Relaxed point defects in Rh2MnHf (Fm-3m)

Each is one defect in a periodic cell, named by the atoms that it adds and removes. Nearby atoms may have rearranged, and its site needn't be the most stable one. Unless it was free, the lattice is the bulk crystal's, which may come from another functional.

One interstitial H atom (HHf4Mn4Rh8, net moment 19.2 μB), relaxed in r2SCAN with the lattice free:
17
Lattice="-0.006 -0.0001 -6.2132 6.2132 -0.0001 0.006 -0.0001 -6.5563 0.0001" pbc="T T T"
Hf 0.029 -3.307 -6.199
Mn 3.173 -3.307 -6.206
Hf 3.171 -0.029 -6.208
Rh 4.714 -4.972 -4.664
Rh 1.607 -4.943 -4.667
Rh 1.607 -1.672 -4.667
Rh 4.714 -1.642 -4.664
Mn 0.042 -3.307 -3.129
Hf 3.185 -3.307 -3.136
Hf 0.044 -0.029 -3.127
Mn 3.166 -0.029 -3.116
Rh 4.717 -4.943 -1.558
Rh 1.61 -4.837 -1.561
Rh 1.61 -1.777 -1.561
Rh 4.717 -1.672 -1.558
H 1.61 -0.029 -1.561
Mn 0.055 -0.029 -0.005
